Relaxed structures from a DFT study of interstitial H near the interface of amorphous Al2O3 on amorphous InGa3Zn2O8

They can include metastable forms and reference structures, such as a clean host or a free molecule. Learned potentials proposed many of the starting structures, and made any amorphous part.

A periodic cell (Al52Ga30HIn10O158Zn20, net moment 1 μB), relaxed in r2SCAN:
271
Lattice="11 0 0 0 11 0 0 0 25.3497" pbc="T T T"
Ga 8.343 3.893 0.238
O 7.852 9.365 0.228
O 0.27 9.896 0.28
In 2.488 3.891 0.446
Zn 7.532 0.316 0.713
Zn 3.593 0.675 0.679
O 5.595 7.173 0.739
Ga 9.572 9.083 0.931
Ga 5.523 5.213 0.966
Ga 3.415 7.324 1.012
O 5.796 3.178 1.214
O 3.665 5.455 1.172
O 8.93 5.452 1.173
O 1.495 7.719 1.199
In 10.961 6.18 1.255
O 8.958 2.811 1.622
O 2.973 2.277 1.685
Zn 10.902 2.854 1.701
O 3.28 10.096 1.725
O 0.342 0.973 1.762
Zn 1.428 9.704 1.901
O 8.966 10.542 2.14
O 6.256 0.338 2.192
O 0.772 4.448 2.325
O 9.848 7.788 2.329
Ga 6.027 2.083 2.628
O 5.989 5.494 2.806
Zn 8.282 6.394 2.778
O 3.907 7.81 2.785
O 7.237 7.986 3.11
Ga 10.271 0.365 3.162
Zn 8.67 3.672 3.282
Ga 5.599 7.273 3.33
Ga 3.834 9.847 3.449
Ga 2.809 1.997 3.465
In 7.272 10.001 3.481
O 0.364 9.82 3.6
O 4.634 2.528 3.872
Zn 4.756 4.563 3.911
O 0.934 6.704 3.87
O 7.264 2.442 3.956
Ga 10.696 8.061 3.962
O 2.848 0.328 4.133
Ga 1.251 4.798 4.078
O 9.999 1.847 4.282
O 8.706 5.231 4.317
Zn 2.777 7.124 4.338
O 5.399 9.756 4.4
O 1.739 2.933 4.585
O 3.09 5.197 4.68
O 8.652 10.67 4.933
O 2.931 8.903 5.047
Zn 1.583 10.337 5.131
Ga 8.305 1.513 5.218
O 5.132 7.212 5.162
Ga 5.485 2.441 5.568
O 5.895 4.253 5.628
O 10.024 7.989 5.64
O 0.511 4.688 5.827
Zn 10.704 2.891 5.862
Ga 4.601 8.846 5.979
O 6.647 1.133 6.121
In 7.805 4.978 6.227
Zn 4.796 5.848 6.412
O 8.756 2.852 6.508
In 2.434 3.855 6.532
Zn 10.741 6.32 6.596
O 4.04 2.428 6.737
In 9.123 9.568 6.703
O 0.533 10.287 6.692
O 4.528 10.44 6.998
O 7.087 9.158 7.211
O 0.955 2.444 7.444
Ga 6.304 10.803 7.398
O 9.191 5.725 7.5
O 1.347 7.042 7.452
O 6.308 6.009 7.649
Zn 1.502 0.568 7.767
O 3.635 5.083 7.75
O 4.208 8.041 7.797
Ga 0.853 8.729 7.761
O 8.852 0.244 8.097
Ga 4.438 1.917 8.452
In 8.039 2.213 8.491
O 10.118 8.82 8.469
O 6.122 1.168 8.704
Zn 2.88 6.696 8.707
Ga 3.854 9.781 8.682
In 6.181 7.821 8.776
O 3.144 0.735 8.897
Ga 5.446 4.827 8.942
O 2.015 9.541 8.884
O 7.126 3.996 9.078
Ga 0.372 2.735 9.211
Zn 8.775 5.127 9.268
O 9.655 3.223 9.542
O 5.493 9.708 9.623
O 0.248 0.875 9.721
O 4.502 3.294 9.663
O 1.613 3.956 9.823
Ga 9.586 10.941 9.805
Ga 9.51 7.902 9.927
O 4.861 6.297 9.964
O 7.783 7.321 9.982
Zn 1.907 0.043 10.366
O 10.06 6.226 10.395
Zn 6.298 0.243 10.567
O 8.206 1.014 10.573
O 2.098 6.928 10.611
Ga 3.083 3.348 10.822
O 9.805 9.476 10.99
In 0.748 5.392 11.198
O 3.009 9.801 11.298
O 2.453 1.748 11.503
In 9.164 2.602 11.678
Zn 7.862 6.313 11.737
Ga 4.452 6.364 11.766
Ga 2.204 8.293 11.88
O 3.538 4.676 12.04
O 5.316 1.032 12.051
O 0.007 3.533 12.071
O 8.204 4.46 12.133
O 6.095 6.903 12.412
Zn 3.674 0.17 12.509
O 10.29 1.049 12.806
Ga 1.065 1.55 12.769
Ga 9.868 9.12 12.847
O 3.506 7.479 12.963
O 8.522 7.842 12.967
O 0.646 8.343 12.99
O 0.675 5.656 13.3
Ga 6.192 1.869 13.395
O 1.968 0.052 13.478
Ga 6.76 8.247 13.533
O 8.037 2.114 13.617
O 5.993 3.68 13.668
Al 0.168 4.07 13.846
Zn 4.111 4.132 13.765
Al 7.836 4.097 13.824
O 6.591 10.044 13.766
O 1.384 2.787 14.034
Al 0.731 7.081 14.276
O 9.728 10.029 14.441
Ga 9.459 0.945 14.576
O 9.545 4.029 14.588
O 7.515 5.616 14.784
Al 3.77 7.517 14.799
O 4.222 5.717 15.003
O 5.535 1.368 15.108
O 5.787 7.627 15.083
O 3.409 9.316 15.082
Al 2.04 10.484 15.119
O 2.123 6.836 15.274
O 10.365 7.295 15.334
Al 6.502 10.852 15.303
O 3.327 3.444 15.511
Al 5.896 5.804 15.615
Al 8.801 6.505 15.715
Al 1.524 2.519 15.809
O 8.091 0.383 15.91
O 10.576 1.913 15.876
O 0.858 4.308 15.858
Al 2.561 5.152 15.852
O 2.345 0.958 16.033
Al 9.987 9.008 15.951
O 0.723 9.669 16.029
O 8.301 8.227 16.081
Al 4.837 2.711 16.155
Al 9.864 3.577 16.373
O 5.864 4.141 16.471
O 5.782 9.818 16.509
Al 6.632 8.228 16.732
Al 4.116 9.372 16.725
O 9.054 5.2 16.925
O 8.165 2.886 16.955
O 4.123 7.661 17.021
O 6.745 6.39 17.17
Al 7.382 4.44 17.355
Al 8.054 1.223 17.474
O 2.66 5.314 17.602
O 4.407 1.962 17.651
O 2.976 10.212 17.651
O 1.644 2.584 17.758
Al 1.222 9.644 17.759
Al 2.782 1.043 17.905
Al 2.95 6.989 18.145
O 10.278 9.137 18.096
O 10.421 3.488 18.186
O 1.492 7.978 18.225
O 6.629 0.629 18.333
Al 1.283 4.349 18.338
O 9.457 0.831 18.482
Al 0.022 1.818 18.524
O 6.946 8.564 18.457
O 0.999 0.231 18.573
O 0.217 5.749 18.581
Al 9.556 5.082 18.939
Al 7.347 6.859 18.926
Al 10.855 7.456 18.946
O 7.608 4.81 19.073
O 9.097 6.895 19.086
Al 5.237 1.585 19.204
Al 9.545 10.26 19.343
Al 6.474 10.083 19.379
O 3.493 0.97 19.659
O 4.826 9.369 19.667
O 3.535 6.812 19.782
O 6.083 2.929 20.106
O 1.959 4.254 20.074
O 6.056 6.468 20.081
O 0.564 1.91 20.242
O 8.051 10.091 20.236
Al 1.086 0.166 20.472
Al 6.243 4.72 20.514
O 5.791 0.489 20.632
Al 4.997 7.844 20.648
O 2.22 9.77 20.596
O 9.861 4.714 20.663
O 0.321 7.493 20.672
Al 3.9 10.522 20.674
Al 3.046 5.482 20.807
O 10.546 10.319 20.763
Al 1.387 3.035 21.259
O 4.495 4.603 21.329
Al 6.62 1.866 21.498
Al 0.106 5.828 21.523
Al 1.833 8.193 21.535
O 6.332 8.587 21.642
O 1.879 6.228 21.937
O 3.673 8.173 21.902
Al 7.692 9.576 21.9
O 8.319 2.346 21.987
O 7.282 4.89 22.025
Al 8.96 4.203 22.145
O 1.097 0.415 22.272
O 2.77 2.453 22.256
O 0.44 3.961 22.393
O 4.004 10.928 22.493
Al 10.716 10.188 22.59
Al 4.152 3.499 22.711
O 9.187 9.062 22.718
O 9.862 6.054 22.759
O 7.178 0.09 22.872
O 5.667 2.522 22.85
Al 2.573 0.835 23.049
H 2.703 5.047 22.981
O 0.909 8.838 23.038
Al 6.659 5.756 23.449
O 5.073 6.356 23.435
Al 8.508 1.343 23.466
Al 4.286 7.882 23.501
Al 5.455 10.777 23.541
Al 9.313 7.48 23.554
O 10.023 0.477 23.873
O 9.303 3.792 23.956
Al 0.068 3.966 24.083
O 7.647 7.109 24.054
O 5.439 9.121 24.169
O 4.093 3.453 24.489
O 2.944 7.986 24.642
O 2.148 0.557 24.702
Al 5.747 2.589 24.768
O 6.683 4.578 24.837
Al 1.119 8.386 24.788
O 5.179 0.849 24.91
O 7.576 1.913 24.871
O 0.947 5.17 25.006
O 10.331 7.704 24.994
O 0.541 2.596 25.095
Al 6.642 8.183 25.088
Al 0.438 0.751 25.236

A periodic cell (Al52Ga30HIn10O158Zn20, net moment 1 μB), relaxed in r2SCAN:
271
Lattice="11 0 0 0 11 0 0 0 25.3497" pbc="T T T"
Ga 8.344 3.919 0.223
O 7.872 9.376 0.192
O 0.277 9.904 0.271
In 2.489 3.866 0.464
Zn 7.587 0.342 0.738
Zn 3.592 0.642 0.687
O 5.561 7.166 0.65
Ga 9.576 9.087 0.926
Ga 5.512 5.217 0.962
Ga 3.432 7.333 1.001
O 3.656 5.453 1.138
O 8.97 5.475 1.109
O 5.756 3.187 1.196
In 0.005 6.186 1.235
O 1.512 7.732 1.182
O 8.941 2.828 1.597
O 2.985 2.246 1.668
Zn 10.879 2.841 1.742
O 3.285 10.039 1.685
O 0.332 0.964 1.779
Zn 1.42 9.722 1.918
O 8.973 10.552 2.113
O 6.253 0.34 2.163
O 0.828 4.434 2.255
O 9.861 7.79 2.304
Ga 6.01 2.083 2.611
Zn 8.3 6.403 2.734
O 5.995 5.505 2.781
O 3.931 7.786 2.776
O 7.232 8.002 3.009
Ga 10.253 0.353 3.202
Zn 8.673 3.662 3.289
Ga 5.622 7.274 3.358
Ga 3.842 9.815 3.421
Ga 2.813 1.986 3.457
In 7.273 10.007 3.467
O 0.364 9.812 3.603
O 0.931 6.688 3.795
O 7.258 2.445 3.919
O 4.628 2.526 3.858
Zn 4.771 4.565 3.907
Ga 1.265 4.785 4.042
Ga 10.696 8.046 3.951
O 2.847 0.299 4.081
O 9.986 1.902 4.245
O 8.704 5.255 4.274
Zn 2.766 7.114 4.313
O 5.408 9.728 4.372
O 1.736 2.934 4.552
O 3.094 5.203 4.651
O 8.705 10.693 4.872
O 2.95 8.881 5.024
Zn 1.608 10.32 5.132
Ga 8.294 1.529 5.198
O 5.188 7.201 5.174
Ga 5.471 2.436 5.564
O 5.894 4.247 5.606
O 10.029 7.985 5.628
O 0.508 4.706 5.785
Zn 10.679 2.92 5.864
Ga 4.619 8.835 5.971
O 6.637 1.107 6.066
In 7.808 5.004 6.194
Zn 4.806 5.834 6.414
O 8.725 2.878 6.48
In 2.423 3.868 6.526
Zn 10.751 6.322 6.597
O 4.021 2.421 6.722
In 9.131 9.579 6.676
O 0.568 10.286 6.698
O 4.53 10.438 6.978
O 7.09 9.154 7.177
O 0.934 2.471 7.425
Ga 6.313 10.804 7.382
O 9.193 5.732 7.486
O 1.337 7.048 7.477
O 6.326 5.987 7.646
Zn 1.503 0.61 7.739
O 3.638 5.082 7.743
O 4.224 8.036 7.771
Ga 0.861 8.742 7.79
O 8.836 0.262 8.051
Ga 4.425 1.917 8.439
In 8.028 2.231 8.469
O 10.114 8.877 8.485
O 6.116 1.174 8.677
Zn 2.904 6.707 8.687
Ga 3.86 9.778 8.661
In 6.196 7.816 8.756
O 3.13 0.73 8.887
O 2.041 9.49 8.938
Ga 5.463 4.821 8.955
Ga 0.367 2.74 9.206
O 7.134 3.998 9.154
Zn 8.783 5.134 9.254
O 9.646 3.225 9.518
O 5.493 9.703 9.608
O 0.248 0.873 9.7
O 4.505 3.285 9.661
O 1.631 3.955 9.8
Ga 9.59 10.917 9.752
O 4.873 6.304 9.947
Ga 9.511 7.908 9.923
O 7.789 7.31 9.984
Zn 1.896 0.038 10.356
O 10.095 6.238 10.361
Zn 6.298 0.24 10.547
O 8.206 0.987 10.552
O 2.186 6.934 10.641
Ga 3.088 3.347 10.816
O 9.804 9.475 10.994
In 0.792 5.42 11.142
O 2.999 9.838 11.343
O 2.451 1.768 11.543
In 9.123 2.589 11.63
Zn 7.821 6.303 11.726
Ga 4.403 6.392 11.732
Ga 2.203 8.323 11.896
O 5.325 1.043 12.043
O 10.987 3.531 11.962
O 3.522 4.688 12.034
O 8.23 4.469 12.165
O 6.059 6.898 12.414
Zn 3.671 0.213 12.518
O 10.29 1.111 12.843
Ga 1.074 1.574 12.812
Ga 9.851 9.098 12.831
O 3.493 7.492 12.985
O 8.501 7.825 12.98
O 0.643 8.338 13.001
O 0.651 5.643 13.277
Ga 6.187 1.876 13.392
O 1.969 0.091 13.525
Ga 6.735 8.242 13.521
O 8.03 2.133 13.636
O 5.986 3.686 13.69
Al 0.051 4.062 13.663
Al 7.826 4.092 13.84
Zn 4.111 4.168 13.754
O 6.574 10.036 13.775
O 1.276 2.87 14.084
Al 0.735 7.057 14.263
O 9.722 10.03 14.418
Ga 9.452 0.955 14.58
O 9.564 4.053 14.612
O 7.511 5.607 14.807
Al 3.759 7.515 14.798
O 4.224 5.725 15.029
O 5.529 1.367 15.106
O 5.787 7.629 15.101
O 3.384 9.303 15.116
Al 2.026 10.489 15.151
O 2.114 6.809 15.285
O 10.363 7.284 15.313
Al 6.492 10.851 15.304
O 3.314 3.448 15.499
Al 5.895 5.811 15.631
Al 8.804 6.499 15.717
Al 1.484 2.534 15.845
O 8.088 0.378 15.908
O 10.563 1.915 15.923
Al 2.594 5.15 15.898
Al 9.982 8.998 15.894
O 2.319 0.976 16.048
Al 4.832 2.717 16.137
O 8.313 8.223 16.104
O 0.694 9.673 16.056
O 0.899 4.302 16.16
Al 9.87 3.586 16.396
O 5.852 4.147 16.487
O 5.779 9.822 16.526
Al 6.63 8.228 16.742
Al 4.111 9.373 16.748
O 9.046 5.209 16.947
O 8.154 2.889 16.954
O 4.149 7.672 17.078
O 6.749 6.392 17.191
Al 7.376 4.444 17.358
Al 8.058 1.222 17.469
O 4.408 1.964 17.634
O 2.724 5.327 17.653
O 2.959 10.222 17.656
O 1.638 2.551 17.822
Al 1.201 9.636 17.785
Al 2.775 1.052 17.909
O 10.383 3.475 18.217
Al 1.228 4.368 18.185
Al 2.971 6.998 18.186
O 10.303 9.101 18.181
O 6.633 0.628 18.334
O 1.515 7.98 18.264
O 9.444 0.812 18.494
Al 0.007 1.813 18.528
O 0.181 5.759 18.546
O 6.958 8.561 18.47
O 0.976 0.219 18.599
Al 9.548 5.072 18.956
Al 7.351 6.86 18.95
Al 10.879 7.442 18.989
O 7.601 4.805 19.085
Al 5.242 1.588 19.177
O 9.1 6.89 19.197
Al 6.471 10.075 19.372
Al 9.539 10.246 19.361
O 3.506 0.998 19.652
O 4.818 9.358 19.674
O 3.502 6.818 19.853
O 6.09 2.909 20.113
O 1.859 4.325 20.086
O 6.029 6.452 20.083
O 0.515 1.902 20.259
O 8.04 10.096 20.253
Al 1.054 0.178 20.478
Al 6.252 4.704 20.503
O 5.775 0.467 20.615
O 2.232 9.829 20.586
O 9.85 4.665 20.679
O 0.518 7.342 20.706
Al 4.984 7.84 20.67
Al 3.927 10.562 20.663
Al 3.06 5.428 20.781
O 10.549 10.269 20.783
Al 1.364 3.035 21.228
O 4.462 4.543 21.342
Al 6.651 1.807 21.476
Al 0.112 5.723 21.538
Al 1.851 8.33 21.529
O 6.319 8.573 21.653
O 3.636 8.201 21.916
Al 7.682 9.562 21.909
O 8.33 2.323 21.972
O 7.264 4.872 22.023
Al 8.921 4.156 22.136
O 2.75 2.454 22.228
O 1.983 6.045 22.156
O 1.072 0.423 22.279
O 0.466 3.957 22.404
O 3.994 10.95 22.488
Al 10.693 10.2 22.616
Al 4.211 3.364 22.651
O 9.182 9.054 22.721
O 7.171 0.096 22.849
O 5.702 2.446 22.835
O 9.888 6.058 22.755
Al 2.549 0.834 23.049
O 0.916 8.859 23.03
H 2.115 5.826 23.094
O 5.052 6.37 23.331
Al 6.634 5.765 23.436
Al 8.499 1.342 23.474
Al 4.303 7.909 23.5
Al 5.448 10.811 23.543
Al 9.315 7.47 23.557
O 10.008 0.478 23.883
O 9.298 3.776 23.931
O 7.638 7.108 24.036
Al 0.06 3.952 24.089
O 5.445 9.149 24.162
O 4.075 3.492 24.404
O 2.936 7.957 24.607
O 2.137 0.568 24.702
Al 5.739 2.601 24.772
O 6.67 4.578 24.814
Al 1.125 8.41 24.794
O 5.144 0.878 24.898
O 7.561 1.915 24.864
O 1.012 5.184 24.911
O 10.353 7.708 24.974
O 0.528 2.602 25.112
Al 6.652 8.202 25.081
Al 0.434 0.758 25.264

A periodic cell (Al52Ga30HIn10O158Zn20, charge -1), relaxed in r2SCAN:
271
Lattice="11 0 0 0 11 0 0 0 25.3497" pbc="T T T"
O 7.881 9.385 0.192
Ga 8.311 3.894 0.288
O 0.265 9.867 0.271
In 2.439 3.86 0.522
O 5.505 7.135 0.546
Zn 3.568 0.632 0.699
Zn 7.647 0.374 0.776
Ga 9.575 9.068 0.948
Ga 5.486 5.201 0.979
Ga 3.405 7.319 1.006
O 5.778 3.182 1.212
O 3.635 5.443 1.155
O 8.926 5.444 1.178
O 1.496 7.695 1.164
In 10.974 6.146 1.264
O 8.914 2.771 1.627
O 2.982 2.228 1.689
O 3.28 10.011 1.679
O 0.341 0.897 1.816
Zn 10.859 2.773 1.796
Zn 1.409 9.716 1.92
O 8.984 10.537 2.121
O 6.266 0.335 2.159
O 0.809 4.383 2.28
O 9.851 7.771 2.323
Ga 6.018 2.07 2.63
O 5.981 5.516 2.78
Zn 8.273 6.404 2.773
O 3.929 7.77 2.773
O 7.191 8.016 2.906
Ga 10.25 0.309 3.258
Zn 8.689 3.652 3.316
Ga 5.615 7.28 3.385
Ga 3.839 9.789 3.418
Ga 2.821 1.964 3.48
In 7.277 10.002 3.474
O 0.379 9.77 3.623
O 0.935 6.658 3.772
O 7.262 2.442 3.937
O 4.634 2.509 3.866
Zn 4.783 4.551 3.925
Ga 10.703 8.011 3.968
O 2.857 0.27 4.086
Ga 1.27 4.757 4.056
O 9.995 1.908 4.246
O 8.7 5.256 4.292
Zn 2.759 7.094 4.317
O 5.413 9.691 4.359
O 1.748 2.914 4.575
O 3.099 5.194 4.652
O 8.748 10.685 4.851
O 2.968 8.852 5.034
Zn 1.624 10.287 5.147
Ga 8.304 1.521 5.21
O 5.226 7.187 5.194
Ga 5.483 2.415 5.575
O 5.9 4.229 5.611
O 10.042 7.96 5.646
O 0.514 4.698 5.794
Zn 10.682 2.911 5.881
O 6.646 1.067 6.048
Ga 4.641 8.821 5.983
In 7.822 4.997 6.213
Zn 4.825 5.812 6.423
O 8.724 2.874 6.49
In 2.432 3.859 6.544
Zn 10.767 6.306 6.627
O 4.024 2.397 6.722
In 9.149 9.565 6.682
O 0.592 10.27 6.721
O 4.559 10.424 6.986
O 7.105 9.125 7.168
O 0.938 2.467 7.431
Ga 6.349 10.787 7.396
O 9.209 5.722 7.51
O 1.343 7.036 7.517
O 6.351 5.962 7.65
Zn 1.534 0.622 7.711
O 3.656 5.07 7.752
O 4.251 8.021 7.771
Ga 0.874 8.737 7.825
O 8.813 0.249 8.045
Ga 4.435 1.896 8.438
In 8.037 2.235 8.484
O 10.127 8.904 8.527
O 6.128 1.166 8.677
Zn 2.938 6.704 8.679
Ga 3.885 9.761 8.668
In 6.227 7.797 8.758
O 3.139 0.701 8.883
Ga 5.492 4.802 8.968
O 2.076 9.432 8.982
Ga 0.38 2.73 9.215
O 7.159 3.997 9.212
Zn 8.811 5.14 9.282
O 9.663 3.225 9.53
O 5.522 9.685 9.614
O 0.249 0.86 9.711
O 4.525 3.266 9.661
Ga 9.592 10.895 9.744
O 1.649 3.957 9.788
O 4.905 6.293 9.938
O 7.822 7.269 9.99
Ga 9.537 7.902 9.955
Zn 1.893 0.006 10.34
O 10.169 6.244 10.355
Zn 6.318 0.233 10.548
O 8.216 0.982 10.555
O 2.311 6.925 10.705
Ga 3.103 3.342 10.801
O 9.787 9.468 11.031
In 0.852 5.425 11.144
O 3.025 9.851 11.359
O 2.457 1.771 11.525
In 9.127 2.595 11.617
Zn 7.764 6.292 11.728
Ga 4.324 6.425 11.693
Ga 2.212 8.357 11.933
O 5.335 1.067 12.033
O 0.015 3.522 11.957
O 3.499 4.689 12.029
O 8.246 4.481 12.173
O 6.01 6.921 12.391
Zn 3.668 0.26 12.495
O 10.28 1.125 12.848
Ga 1.06 1.604 12.772
Ga 9.83 9.092 12.861
O 3.478 7.504 13.028
O 8.484 7.806 13.017
O 0.642 8.354 13.018
O 0.661 5.656 13.286
Ga 6.184 1.905 13.379
O 1.956 0.12 13.496
Ga 6.706 8.252 13.491
O 8.025 2.146 13.648
Al 0.068 4.069 13.649
O 5.989 3.712 13.688
Zn 4.112 4.183 13.739
Al 7.842 4.087 13.839
O 6.568 10.044 13.758
O 1.286 2.873 14.077
Al 0.74 7.072 14.273
O 9.715 10.039 14.443
Ga 9.458 0.963 14.577
O 9.583 4.057 14.594
O 7.516 5.594 14.82
Al 3.751 7.519 14.825
O 4.214 5.724 15.036
O 5.525 1.387 15.102
O 5.786 7.627 15.09
O 3.381 9.325 15.102
Al 2.03 10.511 15.107
O 2.106 6.812 15.309
O 10.379 7.316 15.336
Al 6.492 10.874 15.277
O 3.311 3.45 15.496
Al 5.889 5.806 15.614
Al 8.817 6.525 15.678
Al 1.495 2.526 15.832
O 8.079 0.391 15.9
O 10.583 1.911 15.924
Al 2.578 5.141 15.89
Al 9.983 9.03 15.945
O 2.348 0.973 16.039
O 0.722 9.697 16.023
Al 4.826 2.727 16.139
O 0.887 4.295 16.149
O 8.301 8.227 16.088
Al 9.925 3.606 16.368
O 5.861 4.147 16.481
O 5.776 9.847 16.497
Al 6.617 8.245 16.691
Al 4.111 9.402 16.721
O 8.19 2.91 16.904
O 9.088 5.23 16.909
O 4.135 7.694 17.037
O 6.741 6.391 17.183
Al 7.415 4.46 17.29
Al 8.053 1.255 17.442
O 2.723 5.32 17.639
O 4.398 2.002 17.653
Al 1.24 9.667 17.736
O 2.993 10.241 17.676
O 1.637 2.539 17.802
Al 2.784 1.066 17.91
O 10.249 9.152 18.049
Al 2.961 7 18.144
O 10.407 3.498 18.211
Al 1.254 4.353 18.226
O 1.504 8.001 18.195
O 6.62 0.691 18.324
O 6.9 8.594 18.428
O 9.429 0.836 18.472
Al 0.008 1.812 18.511
O 0.968 0.205 18.587
O 0.237 5.797 18.577
Al 9.584 5.099 18.886
Al 7.337 6.92 18.878
Al 10.832 7.511 18.852
O 7.685 4.748 19.028
O 9.078 6.911 19.037
Al 5.219 1.637 19.205
Al 6.45 10.129 19.343
Al 9.519 10.265 19.327
O 3.497 0.997 19.663
O 4.825 9.384 19.698
O 3.54 6.793 19.788
O 1.891 4.213 20.054
O 6.084 6.42 20.064
O 0.502 1.875 20.236
O 6.002 3.013 20.173
O 8.013 10.071 20.212
Al 6.524 4.722 20.429
Al 1.032 0.151 20.474
O 5.798 0.538 20.611
O 9.888 4.807 20.624
O 0.211 7.697 20.58
Al 4.98 7.823 20.629
O 2.21 9.778 20.6
Al 3.871 10.544 20.664
Al 2.878 5.495 20.786
O 10.482 10.339 20.768
Al 1.254 3.038 21.251
Al 10.955 6.097 21.374
Al 6.628 1.876 21.511
Al 1.788 8.206 21.522
O 6.318 8.524 21.645
O 4.205 4.734 21.669
O 1.698 6.275 21.833
O 3.649 8.118 21.904
Al 7.656 9.557 21.881
O 8.33 2.332 21.994
O 7.379 4.863 22.012
Al 9.163 4.159 22.173
O 1.053 0.373 22.272
O 2.642 2.446 22.282
O 0.136 3.684 22.428
O 3.978 10.938 22.483
H 4.641 5.746 22.619
Al 10.671 10.181 22.596
Al 4.087 3.344 22.731
O 9.834 6.112 22.715
O 9.147 9.06 22.71
O 7.146 0.088 22.838
O 5.636 2.482 22.849
O 0.871 8.821 23.029
Al 2.508 0.801 23.058
O 5.143 6.361 23.27
Al 8.482 1.309 23.468
Al 6.791 5.708 23.456
Al 4.295 7.953 23.504
Al 5.438 10.821 23.542
Al 9.301 7.502 23.577
O 9.987 0.45 23.884
O 9.251 3.87 24.029
Al 0.023 3.883 24.147
O 7.631 7.12 24.069
O 5.46 9.147 24.147
O 4.04 3.472 24.477
O 2.943 7.958 24.603
O 2.115 0.53 24.71
Al 5.715 2.592 24.791
O 6.642 4.567 24.822
Al 1.106 8.363 24.783
O 5.112 0.874 24.895
O 7.542 1.899 24.852
O 0.948 5.119 24.964
O 10.328 7.679 24.994
Al 6.654 8.221 25.121
O 0.482 2.538 25.167
Al 0.415 0.712 25.287
